Relaxed structures: β-Al0.5In0.5GaO3/β-AlIn0.5Ga0.5O3 on β-Ga2O3(001)

Each layer is strained to the substrate's lattice, and an alloy is one ordered cell. In a superlattice, the layers' middles were held while the interfaces relaxed.

A superlattice of the two layers (Al15Ga15In10O60), relaxed in r2SCAN:
100
Lattice="12.254 0 0 0 3.039 0 5.7707 0 28.8814" pbc="T T T"
O 1.701 0 0.584
O 8.177 1.52 0.605
Ga 4.643 1.52 1.134
Ga 10.889 0 1.209
O 5.616 0 1.484
O 11.861 1.52 1.482
Al 1.411 1.52 1.721
In 7.693 0 1.942
O 3.259 1.52 2.339
O 9.721 0 2.692
O 1.215 0 3.13
O 7.67 1.52 3.47
In 3.24 0 3.882
Al 9.529 1.52 4.073
O 5.324 0 4.355
O 11.326 1.52 4.369
Ga 12.309 0 4.633
Ga 6.308 1.52 4.7
O 9.196 0 5.178
O 2.761 1.52 5.222
O 6.855 1.52 6.414
O 12.674 0 6.458
Ga 3.308 1.52 6.935
Ga 9.561 0 7.002
O 4.287 0 7.282
O 10.543 1.52 7.275
Al 12.342 1.52 7.57
In 6.366 0 7.75
O 1.949 1.52 8.172
O 8.401 0 8.499
O 12.15 0 8.955
O 6.348 1.52 9.282
In 14.185 0 9.704
Al 8.208 1.52 9.883
O 4.009 0 10.172
O 10.007 1.52 10.179
Ga 10.989 0 10.452
Ga 4.989 1.52 10.521
O 7.874 0 10.992
O 13.697 1.52 11.041
O 5.544 1.52 12.234
O 11.344 0 12.279
Ga 8.241 0 12.813
Ga 14.251 1.52 12.752
O 2.981 0 13.096
O 9.221 1.52 13.08
Al 11.013 1.52 13.387
In 5.068 0 13.577
O 12.872 1.52 13.973
O 7.105 0 14.326
O 10.795 0 14.802
O 5.063 1.52 15.11
In 12.849 0 15.5
Al 6.934 1.52 15.723
O 14.941 0 15.942
O 8.759 1.52 15.97
Al 9.632 0 16.208
Ga 3.658 1.52 16.294
O 12.407 1.52 16.836
O 6.646 0 16.852
O 9.981 0 17.972
O 4.239 1.52 17.991
Ga 12.988 1.52 18.531
Al 7.007 0 18.61
O 7.878 1.52 18.843
O 13.963 0 18.877
Al 9.696 1.52 19.1
In 16.064 0 19.332
O 11.564 1.52 19.698
O 5.865 0 20.03
O 9.499 0 20.529
O 16.054 1.52 20.861
In 11.554 0 21.226
Al 5.668 1.52 21.458
O 13.655 0 21.682
O 7.486 1.52 21.716
Al 8.356 0 21.95
Ga 14.631 1.52 22.03
O 5.381 0 22.583
O 11.126 1.52 22.569
O 8.709 0 23.71
O 15.218 1.52 23.725
Al 5.733 0 24.343
Ga 11.713 1.52 24.264
O 12.684 0 24.614
O 6.603 1.52 24.583
Al 8.423 1.52 24.842
In 14.78 0 25.064
O 10.293 1.52 25.439
O 16.845 0 25.758
O 8.227 0 26.273
O 14.772 1.52 26.583
In 10.288 0 26.97
Al 16.653 1.52 27.162
O 12.391 0 27.438
O 6.214 1.52 27.471
Al 7.093 0 27.708
Ga 13.372 1.52 27.782
O 16.328 0 28.262
O 9.853 1.52 28.311
